Relaxed structures: Cu on InGaAs2(001)

The contact is strained to fit the semiconductor's face, in one or more orientations, and the learned potential PET-MAD chose the terminations. DFT then relaxed each cell, with the semiconductor's middle held.

A periodic cell with two interfaces (As61Cu115Ga30In24), relaxed in r2SCAN:
230
Lattice="8.3083 0 0 0 12.4624 0 3.59 -2.113 40.7121" pbc="T T T"
Ga 0 0 0
Ga 4.154 0 0
Ga 0 4.154 0
Ga 4.154 4.154 0
Ga 0 8.308 0
Ga 4.154 8.308 0
As 2.077 0 1.363
As 6.231 0 1.363
As 2.077 4.154 1.363
As 6.231 4.154 1.363
As 2.077 8.308 1.363
As 6.231 8.308 1.363
In 2.077 2.077 2.96
In 6.231 2.077 2.96
In 2.077 6.231 2.96
In 6.231 6.231 2.96
In 2.077 10.385 2.96
In 6.231 10.385 2.96
As 4.154 2.077 4.557
As 8.308 2.077 4.557
As 4.154 6.231 4.557
As 8.308 6.231 4.557
As 4.154 10.385 4.557
As 8.308 10.385 4.557
Ga 4.154 0 5.92
Ga 8.308 0 5.92
Ga 4.154 4.154 5.92
Ga 8.308 4.154 5.92
Ga 4.154 8.308 5.92
Ga 8.308 8.308 5.92
As 2.075 -0.014 7.282
As 6.235 0.015 7.281
As 2.078 4.15 7.278
As 6.231 4.151 7.286
As 2.076 8.32 7.282
As 6.235 8.285 7.281
In 6.267 10.38 8.844
In 2.08 2.066 8.871
In 6.233 2.085 8.904
In 2.085 6.236 8.864
In 6.234 6.214 8.906
In 2.086 10.384 8.91
As 4.138 2.06 10.488
As 8.326 2.089 10.494
As 4.137 6.225 10.488
As 8.334 6.213 10.486
As 4.209 10.378 10.454
As 8.299 10.385 10.494
Ga 4.145 -0.033 11.845
Ga 4.142 8.321 11.838
Ga 8.237 0.016 11.863
Ga 4.019 4.139 11.855
Ga 8.284 4.154 11.883
Ga 8.25 8.286 11.851
As 2.092 -0.152 13.232
As 6.174 4.183 13.191
As 2.097 8.417 13.237
As 6.231 0.091 13.337
As 6.239 8.215 13.314
As 2.058 4.127 13.406
Cu 9.296 10.363 14.02
Cu 5.325 2.187 14.113
Cu 5.262 6.166 14.085
Cu 1.364 1.895 14.19
Cu 1.373 6.361 14.19
Cu 5.582 10.372 14.186
Cu 3.302 0.435 15.224
Cu 7.419 4.104 15.232
Cu 7.365 6.617 15.237
Cu 3.302 7.794 15.225
Cu 3.192 10.346 15.162
Cu 7.38 1.605 15.258
Cu 3.237 2.885 15.312
Cu 3.239 5.343 15.311
Cu 7.437 9.114 15.259
Cu 7.438 11.582 15.266
Cu 9.311 0.379 16.281
Cu 5.157 4.112 16.256
Cu 9.302 7.846 16.281
Cu 5.121 9.099 16.311
Cu 5.12 11.592 16.32
Cu 5.108 1.61 16.438
Cu 9.247 2.879 16.39
Cu 9.244 5.349 16.381
Cu 5.105 6.614 16.44
Cu 9.267 10.344 16.424
Cu 2.897 -0.872 17.401
Cu 7.048 0.372 17.436
Cu 7.024 2.876 17.436
Cu 7.024 5.351 17.431
Cu 7.046 7.853 17.428
Cu 2.896 9.098 17.399
Cu 7.034 10.343 17.439
Cu 2.869 1.617 17.456
Cu 2.876 4.115 17.466
Cu 2.865 6.61 17.455
Cu 8.966 -0.854 18.534
Cu 8.946 1.615 18.533
Cu 4.788 2.887 18.541
Cu 4.788 5.34 18.541
Cu 8.945 6.611 18.53
Cu 8.964 9.079 18.534
Cu 4.808 10.343 18.515
Cu 4.796 0.361 18.554
Cu 8.932 4.115 18.568
Cu 4.796 7.867 18.551
Cu 6.713 -0.87 19.613
Cu 2.55 0.37 19.62
Cu 6.693 1.63 19.616
Cu 2.53 2.867 19.641
Cu 6.684 4.114 19.635
Cu 2.53 5.361 19.641
Cu 6.693 6.598 19.614
Cu 2.55 7.857 19.62
Cu 6.713 9.095 19.611
Cu 2.561 10.344 19.599
Cu 4.453 -0.876 20.715
Cu 8.6 0.387 20.71
Cu 4.439 1.635 20.71
Cu 8.58 2.862 20.73
Cu 4.423 4.114 20.743
Cu 8.58 5.366 20.73
Cu 4.439 6.594 20.709
Cu 8.601 7.839 20.71
Cu 4.453 9.103 20.715
Cu 8.624 10.344 20.694
Cu 2.2 -0.869 21.803
Cu 6.342 0.395 21.787
Cu 2.175 1.625 21.808
Cu 6.327 2.874 21.823
Cu 2.168 4.114 21.838
Cu 6.327 5.354 21.822
Cu 2.176 6.603 21.808
Cu 6.343 7.832 21.787
Cu 2.2 9.096 21.802
Cu 6.366 10.344 21.767
Cu 8.266 -0.86 22.858
Cu 4.082 0.396 22.88
Cu 8.212 1.628 22.933
Cu 4.067 2.869 22.93
Cu 8.235 4.114 22.915
Cu 4.068 5.359 22.929
Cu 8.213 6.6 22.933
Cu 4.083 7.832 22.88
Cu 8.267 9.087 22.858
Cu 4.084 10.345 22.889
Cu 6.015 -0.827 23.894
Cu 6.016 9.055 23.894
Cu 10.143 0.384 23.996
Cu 10.127 2.848 24.043
Cu 5.993 4.114 24.021
Cu 10.127 5.38 24.043
Cu 10.144 7.844 23.996
Cu 10.151 10.345 24.016
Cu 5.965 1.651 24.055
Cu 5.966 6.577 24.055
Cu 7.954 10.345 25.031
Cu 3.732 -0.854 25.062
Cu 7.88 0.389 25.064
Cu 3.754 1.62 25.145
Cu 7.907 2.867 25.134
Cu 3.727 4.114 25.068
Cu 7.907 5.362 25.134
Cu 3.755 6.608 25.144
Cu 7.881 7.839 25.064
Cu 3.732 9.083 25.062
As 5.676 10.347 25.908
Cu 9.781 -0.852 26.226
Cu 9.808 1.575 26.235
Cu 9.81 6.653 26.234
Cu 9.781 9.08 26.227
Cu 5.65 0.357 26.3
Cu 5.646 2.898 26.275
Cu 9.834 4.115 26.287
Cu 5.647 5.331 26.276
Cu 5.65 7.874 26.298
As 3.449 0.106 27.392
As 7.656 4.118 27.366
As 3.45 8.132 27.393
As 7.784 0.064 27.463
As 3.64 4.12 27.463
As 7.783 8.173 27.463
Ga 3.54 10.349 28.752
Ga 7.759 10.35 28.77
Ga 3.575 2.088 28.897
Ga 7.791 2.08 28.887
Ga 3.576 6.15 28.898
Ga 7.792 6.158 28.887
As 5.646 10.351 30.123
As 5.681 2.042 30.225
As 5.682 6.197 30.226
As 9.81 10.351 30.19
As 9.832 2.089 30.285
As 9.832 6.151 30.286
In 5.664 -0.063 31.793
In 9.818 -0.046 31.817
In 5.664 4.119 31.823
In 5.664 8.302 31.793
In 9.818 8.285 31.817
In 9.826 4.12 31.915
As 3.593 -0.04 33.414
As 7.736 -0.043 33.415
As 7.722 4.118 33.447
As 3.593 8.276 33.414
As 7.736 8.279 33.415
As 3.614 4.118 33.453
Ga 3.59 2.041 34.792
Ga 7.744 2.041 34.792
Ga 3.59 6.195 34.792
Ga 7.744 6.195 34.792
Ga 3.59 10.349 34.792
Ga 7.744 10.349 34.792
As 5.667 2.041 36.155
As 9.821 2.041 36.155
As 5.667 6.195 36.155
As 9.821 6.195 36.155
As 5.667 10.349 36.155
As 9.821 10.349 36.155
In 5.667 -0.036 37.752
In 9.821 -0.036 37.752
In 5.667 4.118 37.752
In 9.821 4.118 37.752
In 5.667 8.272 37.752
In 9.821 8.272 37.752
As 3.59 -0.036 39.349
As 7.744 -0.036 39.349
As 3.59 4.118 39.349
As 7.744 4.118 39.349
As 3.59 8.272 39.349
As 7.744 8.272 39.349

A periodic cell with two interfaces (As29Cu57Ga15In12), relaxed in r2SCAN:
113
Lattice="4.1541 4.1541 0 -8.3083 4.1541 0 5.9432 -0.4234 39.9107" pbc="T T T"
Ga 0 0 0
Ga -4.154 4.154 0
Ga 0 4.154 0
As -6.231 4.154 1.363
As -2.077 4.154 1.363
As 2.077 4.154 1.363
In -2.077 2.077 2.96
In 2.077 2.077 2.96
In -2.077 6.231 2.96
As 0 2.077 4.557
As -4.154 6.231 4.557
As 0 6.231 4.557
Ga -4.154 4.154 5.92
Ga 0 4.154 5.92
Ga 4.154 4.154 5.92
As 2.078 4.148 7.284
As -6.235 4.153 7.282
As -2.082 4.153 7.282
In -2.088 2.073 8.878
In 2.074 2.07 8.887
In -2.101 6.23 8.881
As -0.011 2.083 10.474
As -4.167 6.218 10.502
As -0.022 6.229 10.469
Ga -0.017 4.161 11.841
Ga 4.131 4.166 11.845
Ga -4.164 4.127 11.867
As 2.051 4.174 13.237
As 2.031 -0.043 13.263
As -2.071 4.056 13.314
Cu -0.852 2.038 14.446
Cu 1.708 2.065 14.434
Cu -1.685 6.195 14.447
Cu 4.168 2.045 14.541
Cu 0.888 6.187 14.45
Cu -0.488 4.27 15.544
Cu 2.013 4.244 15.63
Cu -5.474 4.259 15.597
Cu -2.984 4.256 15.608
Cu 4.511 4.295 15.558
Cu -0.24 6.476 16.644
Cu -1.895 2.322 16.71
Cu 0.573 2.333 16.662
Cu 3.092 2.322 16.717
Cu -2.754 6.498 16.711
Cu 1.689 0.409 17.82
Cu -4.124 4.547 17.78
Cu 3.367 4.546 17.791
Cu -1.624 4.557 17.793
Cu 0.862 4.555 17.784
Cu -0.522 2.637 18.901
Cu 1.958 2.637 18.905
Cu 4.458 2.638 18.934
Cu -1.356 6.782 18.883
Cu 1.138 6.785 18.894
Cu 3.072 0.721 19.999
Cu -2.75 4.865 20.008
Cu -0.249 4.868 19.985
Cu 2.239 4.872 20.007
Cu 4.721 4.88 20.024
Cu -1.639 2.949 21.109
Cu 0.847 2.956 21.128
Cu 3.336 2.958 21.128
Cu 5.84 2.959 21.113
Cu 0.017 7.104 21.097
Cu 1.952 1.035 22.233
Cu 4.437 1.04 22.209
Cu -1.351 5.181 22.185
Cu 1.114 5.196 22.214
Cu 3.611 5.2 22.254
Cu -2.755 3.264 23.305
Cu 2.219 3.278 23.328
Cu 4.731 3.291 23.321
Cu -1.07 7.402 23.321
Cu -0.274 3.268 23.351
Cu 3.349 1.324 24.422
Cu -0.003 5.446 24.445
Cu -2.471 5.477 24.374
Cu 0.814 1.365 24.508
Cu 2.504 5.493 24.456
Cu 3.618 3.561 25.486
Cu 6.079 3.567 25.498
Cu 0.277 7.709 25.514
Cu -1.386 3.536 25.58
Cu 1.109 3.539 25.583
Cu 4.793 1.671 26.613
Cu -1.118 5.8 26.63
As 2.281 1.64 26.686
As 1.41 5.785 26.667
Ga -2.38 4.004 27.948
Ga 5.965 3.49 27.983
Ga 1.749 3.729 28.152
As -0.356 3.7 29.44
As 8.033 3.721 29.405
As 3.895 3.758 29.406
In 3.854 1.653 31.003
In -0.272 5.808 31.023
In 3.861 5.794 31.061
As 1.798 1.658 32.632
As 5.939 1.656 32.615
As 1.782 5.801 32.643
Ga -2.365 3.731 33.991
Ga 1.789 3.731 33.991
Ga 5.943 3.731 33.991
As -0.288 3.731 35.353
As 3.866 3.731 35.353
As 8.02 3.731 35.353
In 3.866 1.654 36.951
In -0.288 5.808 36.951
In 3.866 5.808 36.951
As 1.789 1.654 38.548
As 5.943 1.654 38.548
As 1.789 5.808 38.548

A periodic cell with two interfaces (As51Cu107Ga25In20), relaxed in r2SCAN:
203
Lattice="4.1541 8.3083 0 -8.3083 4.1541 0 2.6902 1.3916 42.7909" pbc="T T T"
Ga 0 0 0
Ga -4.154 4.154 0
Ga 0 4.154 0
Ga -4.154 8.308 0
Ga 0 8.308 0
As -6.231 4.154 1.363
As -2.077 4.154 1.363
As 2.077 4.154 1.363
As -2.077 8.308 1.363
As 2.077 8.308 1.363
In -2.077 2.077 2.96
In -6.231 6.231 2.96
In -2.077 6.231 2.96
In 2.077 6.231 2.96
In -2.077 10.385 2.96
As 0 2.077 4.557
As -4.154 6.231 4.557
As 0 6.231 4.557
As -4.154 10.385 4.557
As 0 10.385 4.557
Ga -4.154 4.154 5.92
Ga 0 4.154 5.92
Ga -4.154 8.308 5.92
Ga 0 8.308 5.92
Ga 4.154 8.308 5.92
As 2.073 4.128 7.286
As -6.229 4.164 7.29
As -2.067 4.177 7.285
As -2.082 8.281 7.296
As 2.071 8.302 7.26
In -2.017 2.074 8.836
In 1.991 6.224 8.847
In -6.174 6.225 8.928
In -2.078 6.22 8.947
In -2.121 10.377 8.865
As -4.244 10.384 10.42
As 0.024 10.442 10.365
As 0.022 1.997 10.486
As -4.128 6.271 10.603
As 0.006 6.251 10.572
Ga -4.225 4.109 11.847
Ga -0.009 4.035 11.89
Ga 4.09 8.228 11.877
Ga -4.233 8.422 11.922
Ga 0.007 8.477 11.851
As -2.114 9.148 13.198
As 2.061 3.762 13.322
As -2.168 3.928 13.296
As 2.051 8.363 13.309
As -2.124 11.922 13.257
Cu 1.109 6.07 13.444
As -1.508 6.352 13.567
Cu 1.162 2.199 15.27
Cu -5.264 4.625 15.304
Cu 2.824 9.673 15.274
Cu -1.626 10.42 15.287
Cu -3.552 12.161 15.33
Cu -3.263 3 15.355
Cu -0.79 3.847 15.391
Cu -2.827 5.486 15.387
Cu -4.736 7.129 15.364
Cu 2.304 7.15 15.389
Cu -2.23 7.96 15.351
Cu 0.358 8.836 15.37
Cu -4.125 9.637 15.393
Cu 1.714 4.693 15.471
Cu -0.209 6.34 15.527
Cu -0.305 2.392 17.332
Cu -0.589 11.514 17.339
Cu 2.158 3.223 17.433
Cu -2.256 4.064 17.433
Cu -6.691 4.913 17.371
Cu -4.244 5.696 17.367
Cu 2.73 5.751 17.424
Cu -1.743 6.559 17.427
Cu 0.815 7.396 17.441
Cu -3.675 8.198 17.394
Cu 3.32 8.233 17.375
Cu -1.137 9.039 17.36
Cu 1.365 9.886 17.387
Cu -3.082 10.706 17.366
Cu 0.229 4.88 17.457
Cu -1.774 2.636 19.429
Cu -3.741 4.296 19.422
Cu -5.675 5.954 19.442
Cu -3.199 6.78 19.432
Cu 3.775 6.805 19.431
Cu -0.673 7.635 19.424
Cu -5.112 8.463 19.431
Cu 1.842 8.467 19.427
Cu -2.612 9.277 19.405
Cu 4.317 9.301 19.427
Cu -0.113 10.122 19.423
Cu -2.059 11.772 19.391
Cu 0.693 3.463 19.454
Cu -1.243 5.145 19.455
Cu 1.272 5.972 19.462
Cu 1.182 2.047 21.486
Cu -0.768 3.709 21.481
Cu -5.202 4.522 21.465
Cu 1.745 4.535 21.471
Cu -2.697 5.366 21.475
Cu -0.192 6.207 21.466
Cu -4.638 7.029 21.456
Cu 2.308 7.041 21.47
Cu -2.131 7.86 21.452
Cu 4.79 7.867 21.46
Cu 0.363 8.692 21.457
Cu -4.068 9.518 21.452
Cu 2.843 9.521 21.479
Cu -1.585 10.353 21.451
Cu 0.908 11.194 21.468
Cu -0.296 2.277 23.517
Cu 2.224 3.105 23.498
Cu -2.224 3.943 23.53
Cu 0.283 4.776 23.488
Cu -4.171 5.593 23.478
Cu 2.783 5.616 23.49
Cu -1.652 6.432 23.487
Cu 0.851 7.271 23.503
Cu -3.59 8.088 23.478
Cu 3.327 8.109 23.531
Cu -1.099 8.942 23.493
Cu 1.365 9.769 23.508
Cu -3.054 10.59 23.488
Cu -0.57 11.415 23.526
Cu -2.514 13.08 23.522
Cu 0.764 3.35 25.494
Cu -3.691 4.192 25.546
Cu 3.263 4.199 25.488
Cu -1.172 5.031 25.532
Cu -5.619 5.831 25.533
Cu 1.316 5.848 25.535
Cu -3.123 6.653 25.497
Cu -0.604 7.526 25.494
Cu -2.567 9.185 25.509
Cu -1.764 2.521 25.571
Cu 3.811 6.691 25.56
Cu 1.847 8.371 25.552
Cu 4.341 9.185 25.617
Cu -0.077 10.013 25.608
Cu -2.059 11.665 25.557
Cu -2.09 7.742 27.43
Cu -0.604 3.596 27.505
Cu 1.778 4.44 27.515
Cu -4.571 6.893 27.491
Cu 2.283 6.909 27.53
Cu -4.029 9.386 27.534
Cu 1.258 1.956 27.584
Cu -5.118 4.421 27.557
Cu -2.639 5.239 27.577
Cu -0.153 6.094 27.555
Cu 0.397 8.571 27.645
Cu 2.862 9.433 27.65
Cu -1.559 10.233 27.592
Cu 4.805 7.751 27.725
Cu 0.905 11.078 27.672
As -1.79 3.464 29.486
Cu -3.362 7.676 29.489
As 2.6 3.456 29.57
As -0.996 7.626 29.561
As 3.154 7.698 29.563
As -1.88 11.751 29.557
Ga -1.442 5.51 30.872
Ga 2.74 5.569 30.925
Ga -1.443 9.698 30.938
Ga 2.698 9.763 30.918
Ga -5.711 5.529 30.962
As -3.559 5.545 32.247
As 0.632 5.555 32.275
As -3.514 9.663 32.328
As 0.628 9.718 32.302
As 4.721 9.74 32.361
In 0.631 3.515 33.931
In -3.549 7.581 33.912
In 0.599 7.628 33.889
In 4.762 7.617 33.907
In 0.623 11.8 33.895
As -1.463 3.481 35.51
As 2.698 3.469 35.526
As -1.465 7.616 35.507
As 2.679 7.619 35.502
As -1.459 11.781 35.501
Ga -5.618 5.546 36.871
Ga -1.464 5.546 36.871
Ga 2.69 5.546 36.871
Ga -1.464 9.7 36.871
Ga 2.69 9.7 36.871
As -3.541 5.546 38.233
As 0.613 5.546 38.233
As -3.541 9.7 38.233
As 0.613 9.7 38.233
As 4.767 9.7 38.233
In 0.613 3.469 39.831
In -3.541 7.623 39.831
In 0.613 7.623 39.831
In 4.767 7.623 39.831
In 0.613 11.777 39.831
As -1.464 3.469 41.428
As 2.69 3.469 41.428
As -1.464 7.623 41.428
As 2.69 7.623 41.428
As -1.464 11.777 41.428

A periodic cell with two interfaces (As52Cu105Ga25In20), relaxed in r2SCAN:
202
Lattice="4.1541 8.3083 0 -8.3083 4.1541 0 4.7987 0.049 42.538" pbc="T T T"
Ga 0 0 0
Ga -4.154 4.154 0
Ga 0 4.154 0
Ga -4.154 8.308 0
Ga 0 8.308 0
As -6.231 4.154 1.363
As -2.077 4.154 1.363
As 2.077 4.154 1.363
As -2.077 8.308 1.363
As 2.077 8.308 1.363
In -2.077 2.077 2.96
In -6.231 6.231 2.96
In -2.077 6.231 2.96
In 2.077 6.231 2.96
In -2.077 10.385 2.96
As 0 2.077 4.557
As -4.154 6.231 4.557
As 0 6.231 4.557
As -4.154 10.385 4.557
As 0 10.385 4.557
Ga -4.154 4.154 5.92
Ga 0 4.154 5.92
Ga -4.154 8.308 5.92
Ga 0 8.308 5.92
Ga 4.154 8.308 5.92
As -6.258 4.151 7.282
As -2.068 4.159 7.3
As 2.066 4.158 7.29
As -2.058 8.301 7.272
As 2.087 8.3 7.3
In -2.122 2.073 8.902
In 1.936 2.073 8.879
In -1.964 6.248 8.902
In 2.165 6.22 8.918
In -2.085 10.372 8.869
As -4.184 6.246 10.297
As -0.047 10.45 10.506
As -0.104 2.088 10.589
As 4.222 6.088 10.57
As 0.123 6.289 10.556
Ga -4.11 4.303 11.767
Ga 4.289 8.231 11.839
Ga -4.268 8.078 11.933
Ga -0.173 8.393 11.934
Ga 0.014 4.218 11.969
As -6.131 4.54 13.175
As -2.153 7.433 13.224
As -2.108 4.778 13.281
As 1.991 3.763 13.471
As 1.419 9.454 13.625
As 2.829 7.314 13.673
As -1.958 10.402 13.771
Cu 1.469 1.935 15.073
Cu -2.135 3.005 15.193
Cu 0.091 4.184 15.192
Cu 2.281 5.459 15.196
Cu -1.235 6.414 15.291
Cu 4.529 6.735 15.31
Cu -4.676 7.402 15.319
Cu 0.971 7.692 15.299
Cu -2.516 8.622 15.348
Cu 3.339 9.083 15.263
Cu -0.19 9.976 15.339
Cu -5.622 3.879 15.416
Cu -3.454 5.143 15.352
Cu -0.363 2.465 16.963
Cu 1.824 3.712 16.996
Cu -1.636 4.657 17.03
Cu -5.191 5.657 17.049
Cu 0.555 5.932 16.995
Cu 2.798 7.223 17.012
Cu -0.699 8.162 17.049
Cu 5.016 8.576 17.012
Cu 1.538 9.502 17.029
Cu -2.001 10.409 17.043
Cu -3.878 3.413 17.084
Cu 4.051 4.985 17.052
Cu -2.969 6.907 17.078
Cu 4.555 6.766 18.737
Cu 1.356 1.982 18.766
Cu -2.124 2.923 18.774
Cu 3.573 3.241 18.793
Cu 0.094 4.192 18.781
Cu -3.412 5.164 18.789
Cu 2.304 5.468 18.755
Cu -1.187 6.418 18.776
Cu 1.061 7.708 18.753
Cu -2.466 8.667 18.767
Cu 3.276 9.005 18.754
Cu -0.23 9.944 18.759
Cu -1.531 12.192 18.752
Cu -0.392 2.434 20.508
Cu -3.91 3.396 20.484
Cu 1.834 3.725 20.523
Cu -1.666 4.679 20.522
Cu 4.082 5.008 20.486
Cu -5.19 5.628 20.496
Cu 0.568 5.96 20.509
Cu -2.951 6.929 20.513
Cu 2.807 7.227 20.487
Cu -0.702 8.188 20.496
Cu 5.03 8.51 20.482
Cu 1.522 9.469 20.499
Cu -1.994 10.431 20.489
Cu 1.36 1.943 22.224
Cu -2.154 2.912 22.239
Cu 3.597 3.25 22.236
Cu -3.448 5.154 22.238
Cu 2.338 5.476 22.242
Cu 4.57 6.761 22.223
Cu 1.063 7.717 22.237
Cu -2.464 8.689 22.244
Cu 3.284 8.973 22.23
Cu -0.241 9.96 22.22
Cu -1.525 12.184 22.23
Cu 0.08 4.191 22.263
Cu -1.192 6.447 22.254
Cu -0.691 8.233 23.948
Cu 3.086 1.475 23.962
Cu -0.384 2.387 23.969
Cu -3.939 3.389 23.96
Cu 1.846 3.694 23.964
Cu -1.702 4.676 23.951
Cu 4.103 5.022 23.974
Cu 0.594 5.97 23.958
Cu -2.978 6.933 23.959
Cu 2.837 7.224 23.977
Cu 5.04 8.492 23.998
Cu 1.532 9.465 23.962
Cu -1.998 10.46 23.997
Cu 0.079 4.168 25.62
Cu -1.192 6.474 25.578
Cu 1.359 1.919 25.744
Cu -2.146 2.898 25.653
Cu 3.574 3.238 25.685
Cu -3.507 5.153 25.658
Cu 2.344 5.47 25.684
Cu 1.099 7.736 25.7
Cu -2.432 8.711 25.698
Cu -0.237 9.97 25.715
Cu 4.587 6.763 25.804
Cu 6.776 8.061 25.802
Cu 3.274 8.923 25.767
Cu -1.666 4.681 27.276
Cu 0.478 5.941 27.25
Cu -2.898 6.902 27.275
Cu -0.498 2.467 27.421
Cu 1.788 3.769 27.396
Cu 4.1 4.897 27.394
Cu -0.683 8.19 27.416
Cu 0.325 11.795 27.39
Cu 1.569 9.464 27.466
Cu 3.092 1.596 27.645
Cu 4.985 8.49 27.567
Cu 2.732 7.076 27.665
Cu -1.831 10.44 27.653
Cu -1.245 6.34 29.059
As 1.054 2.145 29.155
As 4.642 6.393 29.173
As 0.157 10.286 29.215
As -3.575 6.232 29.416
As 1.076 6.334 29.461
Ga -3.553 4.061 30.634
Ga 4.805 8.423 30.64
Ga 0.751 4.172 30.662
Ga 4.718 4.264 30.658
Ga 0.609 8.383 30.746
As -1.41 4.143 31.949
As 6.859 8.328 32.048
As -1.498 8.369 32.047
As 2.733 8.444 32.041
As 2.733 4.209 32.131
In -1.448 6.235 33.581
In 2.711 6.344 33.643
In 2.747 2.094 33.665
In 6.857 6.269 33.671
In 2.746 10.477 33.677
As 0.621 6.285 35.229
As 0.664 2.127 35.267
As 4.824 2.111 35.251
As 4.781 6.287 35.262
As 0.645 10.439 35.254
Ga -3.51 4.203 36.618
Ga 0.645 4.203 36.618
Ga 4.799 4.203 36.618
Ga 0.645 8.357 36.618
Ga 4.799 8.357 36.618
As -1.432 4.203 37.981
As 2.722 4.203 37.981
As -1.432 8.357 37.981
As 2.722 8.357 37.981
As 6.876 8.357 37.981
In 2.722 2.126 39.578
In -1.432 6.28 39.578
In 2.722 6.28 39.578
In 6.876 6.28 39.578
In 2.722 10.434 39.578
As 0.645 2.126 41.175
As 4.799 2.126 41.175
As 0.645 6.28 41.175
As 4.799 6.28 41.175
As 0.645 10.434 41.175
